Relaxed structures from a DFT study of a Si dangling bond (backed by three Si) near the interface of SiO2 on Si(001) (model 3)

They can include metastable forms and reference structures, such as a clean host or a free molecule. Learned potentials proposed many of the starting structures, and made any amorphous part.

A reaction's end (H7O69Si133, charge -1), relaxed in r2SCAN:
209
Lattice="10.8886 0 0 0 10.8886 0 0.5359 0.1607 30.0152" pbc="T T T"
O 2.608 8.286 0.135
O 8.33 2.694 0.272
Si 4.108 9.037 0.259
Si 4.404 4.125 0.608
Si 1.59 7.112 0.614
Si 1.384 1.224 0.759
Si 7.239 1.556 0.762
Si 9.467 3.742 0.844
Si 7.479 7.362 0.821
Si 9.153 9.089 0.775
Si 2.821 5.43 1.83
Si 2.964 10.768 1.87
Si 5.66 2.765 2.043
Si 8.362 5.496 1.981
Si 0.081 8.205 2.026
Si 5.609 8.247 1.966
Si 8.293 10.844 2.099
Si 0.095 2.586 2.166
Si 4.238 6.779 3.248
Si 4.192 1.348 3.283
Si 1.503 4.092 3.315
Si 1.507 9.588 3.321
Si 6.986 4.15 3.387
Si 9.708 6.788 3.413
Si 6.857 9.57 3.444
Si 9.643 1.266 3.508
Si 2.858 8.154 4.629
Si 2.872 2.731 4.674
Si 0.178 5.431 4.745
Si 5.56 5.466 4.708
Si 8.285 8.172 4.722
Si 5.529 0.063 4.758
Si 8.299 2.732 4.753
Si 0.162 10.835 4.797
Si 1.508 1.376 6.077
Si 6.923 1.391 6.112
Si 4.219 4.088 6.067
Si 9.688 4.071 6.096
Si 1.538 6.815 6.069
Si 6.926 6.817 6.086
Si 4.184 9.52 6.054
Si 9.653 9.498 6.118
Si 8.303 5.439 7.427
Si 2.876 5.452 7.446
Si 0.146 8.143 7.442
Si 5.56 8.186 7.437
Si 2.844 10.885 7.432
Si 0.147 2.71 7.461
Si 5.571 2.749 7.456
Si 8.295 10.896 7.452
Si 4.205 1.371 8.781
Si 9.658 1.359 8.831
Si 1.512 4.078 8.804
Si 6.949 4.095 8.815
Si 4.224 6.819 8.825
Si 9.673 6.783 8.793
Si 1.483 9.526 8.803
Si 6.916 9.547 8.808
Si 8.291 8.15 10.12
Si 2.876 2.724 10.168
Si 8.294 2.73 10.194
Si 11.03 5.421 10.155
Si 5.6 5.456 10.178
Si 2.845 8.184 10.178
Si 5.549 10.929 10.155
Si 11.021 10.874 10.18
Si 1.519 1.353 11.521
Si 6.879 1.396 11.546
Si 4.247 4.087 11.538
Si 9.68 4.086 11.549
Si 1.501 6.771 11.518
Si 6.966 6.814 11.537
Si 9.625 9.492 11.494
Si 4.194 9.587 11.526
Si 10.959 8.084 12.833
Si 5.582 8.222 12.82
Si 8.216 10.841 12.812
Si 11.061 2.707 12.867
Si 2.908 5.449 12.894
Si 8.325 5.452 12.925
Si 5.566 2.772 12.989
Si 2.852 10.923 12.952
Si 9.598 1.31 14.075
Si 1.429 9.432 14.13
Si 1.563 4.055 14.236
Si 4.279 6.891 14.208
Si 6.971 4.157 14.349
Si 9.664 6.79 14.339
Si 6.888 9.525 14.262
Si 4.204 1.411 14.386
Si 10.884 10.748 15.391
Si 8.379 2.673 15.541
Si 2.811 8.173 15.525
Si 11.101 5.388 15.603
Si 5.764 5.759 15.656
Si 8.264 8.194 15.651
Si 5.582 10.903 15.684
Si 3.048 2.974 15.764
O 1.069 0.88 16.101
Si 10.112 3.64 16.796
Si 7.266 1.15 16.936
Si 4.217 4.631 16.871
Si 1.789 6.563 16.901
Si 3.999 9.63 16.892
Si 9.405 9.758 16.916
Si 0.826 2 17.245
O 2.341 2.601 17.259
Si 6.909 7.132 17.26
O 3.013 5.61 17.439
O 8.348 10.908 17.451
H 3.092 10.56 17.624
O 6.75 1.994 18.239
O 5.011 4.008 18.151
H 9.712 4.013 18.166
O 1.073 7.209 18.217
O 9.991 8.997 18.25
Si 5.371 8.533 18.386
O 11.207 1.194 18.556
Si 6.305 3.405 18.894
O 7.55 4.455 18.919
O 9.554 6.435 18.956
Si 10.614 7.674 18.965
Si 7.976 6.024 19.136
O 5.983 9.813 19.243
O 4.758 7.513 19.531
Si 10.916 1.214 20.142
O 5.833 3.124 20.397
O 9.323 1.152 20.491
O 11.032 8.109 20.466
O 0.66 2.583 20.688
O 7.708 6.329 20.724
Si 5.646 10.392 20.726
O 4.662 0.783 20.761
O 0.693 10.753 20.763
O 3.247 2.941 21.034
Si 4.55 7.658 21.138
Si 4.715 2.331 21.246
O 1.578 4.952 21.393
Si 10.924 9.417 21.414
O 7.032 10.879 21.372
O 3.024 7.253 21.483
O 4.909 9.192 21.54
Si 8.59 0.241 21.628
Si 1.772 3.334 21.58
O 9.343 9.696 21.657
O 5.504 6.67 21.978
Si 7.004 6.108 22.177
Si 2.317 6.058 22.318
O 6.984 4.546 22.628
O 5.223 2.501 22.775
O 0.773 9.148 22.815
O 8.746 0.974 23.048
O 1.501 2.826 23.085
O 3.46 5.222 23.1
O 1.329 6.674 23.429
O 7.702 6.963 23.36
Si 6.21 3.494 23.603
H 1.95 3.237 23.832
Si 0.654 8.035 23.982
O 10.009 7.71 24.278
Si 8.101 1.207 24.507
O 7.226 2.571 24.451
O 5.333 4.362 24.648
Si 3.909 5.115 24.644
Si 8.559 7.205 24.718
O 7.191 10.804 24.907
O 2.737 4.204 25.307
O 4.02 6.588 25.28
O 1.354 8.577 25.312
O 9.34 1.411 25.519
O 8.673 5.793 25.518
O 5.421 8.847 25.65
O 7.937 8.366 25.669
H 2.812 10.574 25.838
Si 6.863 9.563 25.914
O 0.761 2.683 26.169
Si 4.553 7.669 26.372
Si 2.145 9.42 26.45
Si 2.04 3.56 26.623
Si 10.163 2.211 26.655
O 9.34 3.578 26.966
Si 8.954 5.156 26.988
O 3.27 8.392 27.049
O 3.135 2.604 27.32
O 5.237 4.225 27.369
O 5.478 6.838 27.408
O 6.876 10.182 27.413
O 5.5 1.568 27.607
O 1.645 4.779 27.595
O 1.103 9.95 27.564
O 10.184 5.994 27.652
O 10.358 1.165 27.879
O 7.607 5.316 27.852
Si 4.597 2.855 27.966
Si 6.02 5.469 28.076
Si 6.14 0.321 28.443
Si 0.557 5.499 28.554
Si 11.045 10.759 28.605
O 9.945 9.728 29.21
O 1.295 6.708 29.313
O 4.95 10.513 29.268
O 7.253 0.951 29.431
H 7.708 7.293 29.404
H 5.342 8.211 29.386
O 4.469 3.113 29.558
O 10.884 4.392 29.574
O 5.732 5.391 29.673
H 2.421 2.365 29.803
O 0.98 0.356 29.892

A reaction's end (H7O69Si133, charge -1), relaxed in r2SCAN:
209
Lattice="10.8886 0 0 0 10.8886 0 0.5359 0.1607 30.0152" pbc="T T T"
O 8.35 2.721 0.249
O 2.815 8.239 0.178
Si 4.402 4.11 0.573
Si 1.676 7.128 0.624
Si 7.464 7.309 0.617
Si 1.325 1.287 0.747
Si 3.969 9.321 0.697
Si 7.274 1.575 0.758
Si 9.105 9.04 0.755
Si 9.437 3.808 0.867
Si 2.842 5.415 1.836
Si 5.672 8.171 1.928
Si 2.844 0.03 2.028
Si 5.694 2.797 2.027
Si 8.32 5.566 1.979
Si 0.092 8.212 1.979
Si 8.308 10.838 2.077
Si 0.052 2.618 2.185
Si 4.254 6.778 3.249
Si 4.253 1.412 3.335
Si 1.509 4.092 3.321
Si 7.004 4.178 3.395
Si 9.732 6.785 3.383
Si 1.454 9.559 3.372
Si 6.854 9.563 3.397
Si 9.623 1.266 3.514
Si 2.872 8.153 4.639
Si 2.875 2.752 4.699
Si 0.196 5.445 4.745
Si 5.57 5.474 4.72
Si 8.297 8.175 4.678
Si 5.562 0.059 4.762
Si 8.3 2.743 4.761
Si 0.14 10.852 4.823
Si 1.512 1.381 6.089
Si 6.93 1.402 6.125
Si 4.225 4.107 6.087
Si 9.698 4.085 6.095
Si 1.547 6.818 6.082
Si 6.946 6.833 6.075
Si 4.195 9.531 6.056
Si 9.634 9.494 6.12
Si 8.311 5.45 7.426
Si 0.144 8.149 7.442
Si 5.574 8.194 7.434
Si 2.85 10.888 7.438
Si 0.149 2.723 7.466
Si 5.575 2.757 7.466
Si 2.881 5.465 7.465
Si 8.296 10.902 7.463
Si 4.206 1.378 8.787
Si 9.663 1.366 8.836
Si 1.515 4.086 8.813
Si 6.956 4.106 8.817
Si 4.238 6.83 8.831
Si 9.676 6.79 8.799
Si 1.483 9.53 8.805
Si 6.919 9.553 8.816
Si 8.294 8.155 10.128
Si 2.877 2.729 10.177
Si 8.296 2.737 10.197
Si 11.03 5.426 10.163
Si 5.608 5.464 10.186
Si 2.849 8.19 10.181
Si 5.549 10.934 10.161
Si 11.025 10.88 10.186
Si 1.521 1.358 11.529
Si 4.25 4.093 11.544
Si 1.505 6.775 11.523
Si 6.97 6.82 11.549
Si 9.628 9.499 11.501
Si 4.193 9.592 11.534
Si 6.88 1.401 11.551
Si 9.681 4.091 11.556
Si 10.962 8.088 12.838
Si 5.58 8.225 12.828
Si 8.214 10.845 12.817
Si 11.059 2.71 12.875
Si 2.908 5.452 12.901
Si 8.325 5.455 12.934
Si 5.564 2.776 12.995
Si 2.851 10.927 12.961
Si 9.594 1.313 14.081
Si 1.429 9.435 14.138
Si 1.563 4.057 14.244
Si 4.278 6.894 14.216
Si 9.666 6.794 14.344
Si 6.888 9.528 14.268
Si 4.201 1.415 14.396
Si 6.968 4.16 14.356
Si 10.879 10.749 15.396
Si 8.374 2.675 15.548
Si 2.809 8.175 15.535
Si 11.1 5.391 15.609
Si 5.759 5.757 15.664
Si 8.263 8.195 15.656
Si 5.58 10.905 15.691
Si 3.04 2.972 15.78
O 1.064 0.886 16.1
Si 10.105 3.646 16.801
Si 7.262 1.151 16.944
Si 4.21 4.632 16.883
Si 1.784 6.565 16.911
Si 4 9.63 16.902
Si 9.401 9.759 16.924
Si 0.812 2 17.25
O 2.327 2.599 17.274
Si 6.91 7.128 17.266
O 3.009 5.613 17.45
O 8.343 10.908 17.459
H 3.095 10.56 17.635
O 6.743 1.994 18.246
O 5.004 4.01 18.163
H 9.702 4.02 18.17
O 1.064 7.209 18.226
O 9.981 8.995 18.26
Si 5.374 8.53 18.391
O 11.167 1.179 18.544
Si 6.295 3.401 18.907
O 7.54 4.45 18.942
O 9.545 6.431 18.968
Si 10.603 7.671 18.973
Si 7.967 6.02 19.15
O 5.98 9.806 19.258
O 4.768 7.498 19.53
Si 10.889 1.199 20.133
O 5.813 3.109 20.406
O 9.303 1.135 20.51
O 11.018 8.103 20.477
O 0.637 2.571 20.663
O 7.699 6.329 20.739
Si 5.639 10.374 20.743
O 4.657 0.765 20.783
O 0.683 10.746 20.751
O 3.221 2.914 21.031
Si 4.543 7.636 21.135
Si 4.694 2.317 21.254
O 1.543 4.942 21.33
Si 10.927 9.415 21.422
O 7.025 10.846 21.401
O 3.011 7.234 21.456
O 4.899 9.169 21.547
Si 1.743 3.328 21.554
Si 8.579 0.229 21.659
O 9.353 9.696 21.701
O 5.484 6.641 21.983
Si 6.989 6.09 22.186
Si 2.286 6.036 22.266
O 6.98 4.524 22.627
O 5.194 2.5 22.786
O 0.808 9.145 22.807
O 3.41 5.155 23.031
O 8.714 0.975 23.075
O 1.448 2.845 23.064
O 1.308 6.65 23.389
O 7.671 6.938 23.386
Si 6.186 3.491 23.609
H 1.892 3.257 23.812
Si 0.652 8.015 23.955
O 9.993 7.721 24.207
Si 8.083 1.216 24.54
O 7.181 2.563 24.478
O 5.305 4.395 24.625
Si 3.874 5.131 24.573
Si 8.571 7.195 24.712
O 7.2 10.804 24.975
O 3.964 6.653 25.096
O 2.726 4.255 25.313
O 1.327 8.523 25.311
O 9.33 1.455 25.534
O 8.744 5.794 25.518
O 7.965 8.352 25.678
O 5.448 8.811 25.661
H 2.8 10.519 25.801
Si 6.882 9.533 25.948
O 0.772 2.707 26.158
Si 4.53 7.615 26.278
Si 2.138 9.372 26.432
Si 2.053 3.577 26.623
Si 10.181 2.233 26.664
O 9.378 3.603 27.012
Si 9.006 5.188 27.006
O 3.275 8.341 27.011
O 5.376 6.624 27.23
O 3.152 2.606 27.289
O 5.419 4.014 27.352
O 6.887 10.104 27.468
O 1.672 4.763 27.639
O 1.117 9.916 27.559
O 5.376 1.369 27.672
O 10.243 6.024 27.661
O 7.64 5.373 27.836
O 10.396 1.165 27.866
Si 4.61 2.754 27.972
Si 6.042 5.369 28.004
Si 6.156 0.221 28.517
Si 0.607 5.54 28.582
Si 11.065 10.748 28.593
H 5.478 8.084 28.921
H 6.176 7.994 29.172
O 9.957 9.749 29.214
O 1.41 6.749 29.291
O 7.252 0.973 29.431
O 5.062 10.339 29.416
O 4.46 3.068 29.555
O 10.912 4.487 29.644
O 5.677 5.363 29.587
O 1.048 0.354 29.85
H 2.407 2.426 29.816

A reaction's end (H7O69Si133, charge -1), relaxed in r2SCAN:
209
Lattice="10.8886 0 0 0 10.8886 0 0.5359 0.1607 30.0152" pbc="T T T"
O 2.801 8.187 0.185
O 8.446 2.413 0.254
Si 9.222 3.891 0.477
Si 4.44 4.098 0.633
Si 1.66 7.078 0.617
Si 3.904 9.327 0.639
Si 1.245 1.337 0.761
Si 7.259 1.452 0.802
Si 7.459 7.361 0.828
Si 9.133 9.088 0.784
Si 2.827 5.384 1.849
Si 5.567 8.219 1.945
Si 2.81 0.058 1.978
Si 8.382 5.519 2.014
Si 0.095 8.19 1.986
Si 10.785 2.736 2.053
Si 5.722 2.763 2.054
Si 8.293 10.793 2.174
Si 4.243 1.389 3.325
Si 1.448 4.042 3.276
Si 4.219 6.755 3.258
Si 7.012 4.168 3.409
Si 9.727 6.796 3.426
Si 1.461 9.566 3.352
Si 9.654 1.307 3.482
Si 6.833 9.524 3.457
Si 2.854 8.146 4.639
Si 2.848 2.74 4.67
Si 0.19 5.418 4.738
Si 5.562 5.461 4.719
Si 8.286 8.155 4.736
Si 5.534 0.039 4.777
Si 8.303 2.727 4.763
Si 0.138 10.864 4.798
Si 1.509 1.372 6.083
Si 6.921 1.393 6.118
Si 4.201 4.093 6.067
Si 9.69 4.071 6.099
Si 1.526 6.809 6.074
Si 6.929 6.804 6.1
Si 4.174 9.513 6.069
Si 9.636 9.514 6.118
Si 8.304 5.429 7.438
Si 0.132 8.147 7.436
Si 5.561 8.181 7.443
Si 2.836 10.882 7.442
Si 0.147 2.712 7.464
Si 5.558 2.749 7.452
Si 2.868 5.455 7.454
Si 8.289 10.904 7.464
Si 4.199 1.371 8.785
Si 9.657 1.363 8.837
Si 1.508 4.079 8.81
Si 6.944 4.087 8.817
Si 4.223 6.817 8.831
Si 9.669 6.784 8.796
Si 1.472 9.521 8.804
Si 6.913 9.547 8.813
Si 8.289 8.149 10.123
Si 2.872 2.724 10.173
Si 8.29 2.729 10.199
Si 11.027 5.423 10.159
Si 5.599 5.452 10.181
Si 2.841 8.183 10.179
Si 5.545 10.93 10.158
Si 11.017 10.874 10.183
Si 1.517 1.352 11.523
Si 4.246 4.085 11.541
Si 1.5 6.77 11.521
Si 6.964 6.813 11.538
Si 9.622 9.493 11.496
Si 4.19 9.586 11.527
Si 6.877 1.394 11.551
Si 9.676 4.088 11.551
Si 10.959 8.086 12.833
Si 5.58 8.22 12.82
Si 8.213 10.839 12.815
Si 11.058 2.707 12.867
Si 2.908 5.449 12.895
Si 8.323 5.453 12.928
Si 5.563 2.772 12.992
Si 2.85 10.924 12.954
Si 9.597 1.31 14.073
Si 1.429 9.433 14.132
Si 1.564 4.054 14.235
Si 4.281 6.889 14.21
Si 9.664 6.793 14.337
Si 6.886 9.523 14.263
Si 4.202 1.41 14.389
Si 6.968 4.158 14.35
Si 10.884 10.75 15.39
Si 8.377 2.674 15.538
Si 2.814 8.174 15.525
Si 11.103 5.393 15.596
Si 5.765 5.759 15.66
Si 8.264 8.194 15.65
Si 5.581 10.902 15.685
Si 3.047 2.974 15.767
O 1.068 0.883 16.101
Si 10.109 3.65 16.786
Si 7.266 1.15 16.933
Si 4.219 4.63 16.876
Si 1.792 6.562 16.896
Si 4.002 9.628 16.898
Si 9.404 9.759 16.913
Si 0.818 2.011 17.237
O 2.335 2.606 17.261
Si 6.914 7.132 17.264
O 3.014 5.609 17.439
O 8.347 10.907 17.45
H 3.093 10.558 17.627
O 6.75 1.994 18.234
O 5.011 4.008 18.158
H 9.712 4.022 18.157
O 1.075 7.211 18.208
O 9.991 8.997 18.246
Si 5.378 8.535 18.391
O 11.175 1.216 18.544
Si 6.309 3.403 18.895
O 7.554 4.453 18.917
O 9.56 6.436 18.955
Si 10.618 7.676 18.958
Si 7.983 6.021 19.137
O 5.985 9.818 19.248
O 4.774 7.51 19.537
Si 10.911 1.235 20.134
O 5.845 3.111 20.399
O 9.325 1.173 20.514
O 11.049 8.116 20.453
O 0.665 2.602 20.673
O 7.722 6.317 20.728
Si 5.655 10.391 20.735
O 0.703 10.771 20.729
O 4.666 0.778 20.777
O 3.254 2.952 21.007
Si 4.568 7.651 21.145
Si 4.714 2.332 21.243
O 1.586 4.96 21.406
Si 10.949 9.434 21.389
O 7.043 10.877 21.377
O 3.039 7.256 21.487
Si 8.601 0.239 21.639
Si 1.782 3.34 21.57
O 4.931 9.184 21.55
O 9.367 9.702 21.644
O 5.519 6.656 21.981
Si 7.017 6.085 22.179
Si 2.324 6.07 22.327
O 7 4.518 22.616
O 5.198 2.515 22.779
O 0.829 9.178 22.776
O 8.752 0.942 23.074
O 1.528 2.81 23.069
O 3.469 5.241 23.112
O 1.332 6.699 23.429
O 7.713 6.922 23.375
Si 6.213 3.485 23.601
H 1.994 3.2 23.818
Si 0.662 8.077 23.948
O 9.997 7.806 24.188
O 7.198 2.532 24.45
Si 8.092 1.182 24.526
O 5.367 4.386 24.645
Si 3.923 5.098 24.65
Si 8.609 7.2 24.7
O 7.193 10.767 24.932
O 2.787 4.117 25.272
O 4 6.55 25.339
O 1.328 8.619 25.293
O 9.32 1.429 25.541
O 8.867 5.808 25.491
O 7.947 8.322 25.675
O 5.426 8.785 25.71
Si 6.871 9.513 25.929
H 2.769 10.615 25.861
O 0.748 2.707 26.182
Si 4.499 7.647 26.43
Si 2.103 9.449 26.449
Si 2.051 3.564 26.608
Si 10.148 2.238 26.669
O 9.326 3.603 26.993
Si 8.991 5.197 27.002
O 3.218 8.417 27.047
O 3.107 2.605 27.365
O 5.273 4.133 27.406
O 6.895 10.136 27.427
O 1.699 4.865 27.483
O 7.537 5.458 27.642
O 5.304 6.822 27.569
O 1.054 9.951 27.57
O 5.381 1.424 27.736
O 10.212 6.004 27.724
O 10.345 1.187 27.884
Si 4.572 2.797 28.024
Si 5.996 5.441 28.073
Si 6.111 0.18 28.501
Si 0.651 5.514 28.54
Si 11.013 10.779 28.613
O 9.904 9.765 29.23
O 1.413 6.743 29.267
O 5.016 10.153 29.265
H 7.74 7.237 29.41
O 7.153 0.807 29.544
H 8.828 4.719 29.508
O 4.454 3.086 29.61
O 11.15 4.368 29.596
O 5.809 5.32 29.684
H 2.397 2.391 29.795
O 0.983 0.358 29.887

A reaction's end (H7O69Si133, charge -1), relaxed in r2SCAN:
209
Lattice="10.8886 0 0 0 10.8886 0 0.5359 0.1607 30.0152" pbc="T T T"
O 2.804 8.173 0.203
O 8.297 2.7 0.269
Si 7.394 7.315 0.537
Si 4.4 4.117 0.691
Si 1.644 7.094 0.662
Si 9.057 9.043 0.736
Si 3.951 9.264 0.691
Si 1.288 1.303 0.757
Si 7.23 1.566 0.833
Si 9.39 3.801 0.863
Si 2.819 5.418 1.902
Si 8.273 5.588 1.943
Si 5.649 8.151 1.928
Si 2.838 0.031 1.993
Si 0.054 8.218 1.973
Si 5.679 2.79 2.117
Si 8.295 10.825 2.109
Si 10.908 2.63 2.198
Si 4.243 6.783 3.284
Si 4.223 1.389 3.363
Si 1.48 4.084 3.354
Si 7.008 4.2 3.421
Si 9.696 6.783 3.372
Si 1.444 9.564 3.355
Si 6.826 9.552 3.408
Si 9.611 1.266 3.534
Si 2.855 8.166 4.649
Si 2.852 2.741 4.722
Si 5.561 5.478 4.748
Si 8.275 8.168 4.687
Si 5.544 0.048 4.782
Si 8.294 2.751 4.78
Si 0.164 5.452 4.751
Si 0.14 10.852 4.827
Si 1.496 1.378 6.113
Si 6.915 1.406 6.132
Si 4.211 4.104 6.099
Si 9.687 4.09 6.117
Si 1.526 6.825 6.084
Si 6.933 6.837 6.101
Si 4.177 9.531 6.079
Si 9.623 9.496 6.118
Si 8.3 5.455 7.447
Si 0.139 2.728 7.485
Si 5.564 2.76 7.479
Si 2.866 5.471 7.469
Si 5.561 8.199 7.455
Si 11.019 8.156 7.45
Si 2.84 10.893 7.461
Si 8.288 10.907 7.466
Si 4.199 1.384 8.805
Si 9.652 1.37 8.848
Si 1.508 4.093 8.826
Si 6.945 4.11 8.832
Si 4.225 6.832 8.843
Si 9.669 6.798 8.813
Si 1.471 9.534 8.819
Si 6.913 9.562 8.827
Si 8.289 8.166 10.14
Si 5.547 0.055 10.176
Si 2.873 2.74 10.19
Si 8.29 2.744 10.21
Si 11.027 5.437 10.176
Si 5.6 5.471 10.198
Si 2.841 8.197 10.193
Si 11.018 10.889 10.198
Si 1.517 1.368 11.54
Si 1.501 6.785 11.537
Si 9.623 9.509 11.514
Si 4.19 9.6 11.544
Si 6.877 1.412 11.566
Si 4.247 4.102 11.558
Si 9.677 4.101 11.567
Si 6.965 6.83 11.558
Si 5.582 8.238 12.839
Si 8.215 10.858 12.832
Si 11.06 2.723 12.885
Si 2.909 5.465 12.913
Si 8.325 5.468 12.944
Si 10.96 8.101 12.851
Si 5.566 2.789 13.009
Si 2.852 10.939 12.971
Si 9.599 1.327 14.093
Si 1.43 9.449 14.149
Si 4.283 6.906 14.227
Si 1.565 4.071 14.253
Si 6.888 9.543 14.281
Si 4.205 1.426 14.405
Si 6.972 4.175 14.369
Si 9.666 6.807 14.356
Si 10.886 10.767 15.41
Si 2.815 8.19 15.542
Si 8.381 2.691 15.559
Si 11.105 5.407 15.619
Si 5.768 5.777 15.678
Si 8.267 8.214 15.668
Si 5.583 10.921 15.706
Si 3.052 2.992 15.782
O 1.071 0.898 16.121
Si 10.114 3.661 16.811
Si 4.223 4.647 16.893
Si 1.795 6.579 16.915
Si 4 9.646 16.913
Si 9.408 9.777 16.933
Si 7.269 1.169 16.956
Si 0.828 2.023 17.261
O 2.343 2.622 17.277
Si 6.914 7.154 17.279
O 3.018 5.626 17.458
O 8.351 10.926 17.471
H 3.092 10.574 17.644
O 5.016 4.025 18.175
H 9.717 4.033 18.182
O 1.081 7.23 18.228
O 6.758 2.016 18.258
O 9.996 9.017 18.268
Si 5.375 8.554 18.407
O 11.205 1.226 18.575
Si 6.317 3.428 18.913
O 7.559 4.48 18.932
O 9.564 6.455 18.971
Si 10.623 7.694 18.979
Si 7.985 6.048 19.152
O 5.981 9.84 19.26
O 4.775 7.531 19.557
Si 10.93 1.238 20.163
O 5.86 3.149 20.422
O 9.34 1.175 20.524
O 11.051 8.127 20.478
O 0.682 2.603 20.713
O 7.722 6.352 20.742
Si 5.657 10.415 20.746
O 4.684 0.813 20.795
O 0.714 10.774 20.767
O 3.271 2.975 21.043
Si 4.566 7.681 21.164
Si 4.736 2.363 21.269
O 1.597 4.968 21.441
Si 10.953 9.438 21.423
O 7.053 10.882 21.386
O 3.044 7.266 21.511
Si 1.797 3.349 21.605
O 4.914 9.219 21.56
Si 8.607 0.25 21.651
O 9.373 9.713 21.678
O 5.529 6.706 22.011
Si 7.029 6.142 22.201
Si 2.342 6.077 22.357
O 7.006 4.581 22.656
O 5.232 2.547 22.802
O 0.821 9.173 22.814
O 8.749 0.971 23.077
O 1.546 2.82 23.105
O 3.49 5.25 23.143
O 7.738 6.999 23.378
O 1.355 6.7 23.464
Si 6.23 3.529 23.628
H 1.994 3.222 23.858
Si 0.691 8.076 23.994
O 10.04 7.777 24.282
Si 8.113 1.227 24.534
O 7.241 2.593 24.467
O 5.372 4.395 24.692
Si 3.943 5.139 24.685
Si 8.597 7.259 24.731
O 7.189 10.839 24.961
O 4.055 6.605 25.334
O 1.396 8.625 25.317
O 2.787 4.217 25.351
O 9.363 1.462 25.523
O 8.728 5.86 25.544
O 7.973 8.416 25.682
O 5.453 8.839 25.772
H 2.857 10.596 25.918
Si 6.889 9.589 25.97
O 0.819 2.656 26.121
Si 4.56 7.66 26.465
Si 2.162 9.439 26.491
Si 10.215 2.255 26.639
Si 2.036 3.583 26.639
O 9.506 3.685 26.946
H 7.291 2.428 27.043
Si 8.997 5.225 27.015
O 3.262 8.391 27.105
O 3.083 2.643 27.413
O 5.285 4.106 27.472
O 5.414 6.79 27.537
O 6.928 10.22 27.461
O 1.567 4.799 27.575
O 1.09 9.96 27.582
H 7.668 2.291 27.662
O 10.171 6.098 27.736
O 5.24 1.369 27.829
O 7.608 5.289 27.828
O 10.38 1.218 27.88
Si 4.535 2.796 28.095
Si 6.033 5.409 28.135
Si 6.106 0.199 28.561
Si 0.55 5.541 28.593
Si 11.024 10.787 28.607
O 9.904 9.787 29.207
O 1.392 6.701 29.332
O 5.095 10.098 29.334
O 7.132 0.928 29.564
O 10.866 4.447 29.624
O 4.407 3.1 29.677
O 5.754 5.333 29.732
H 2.338 2.434 29.804
O 0.986 0.365 29.889
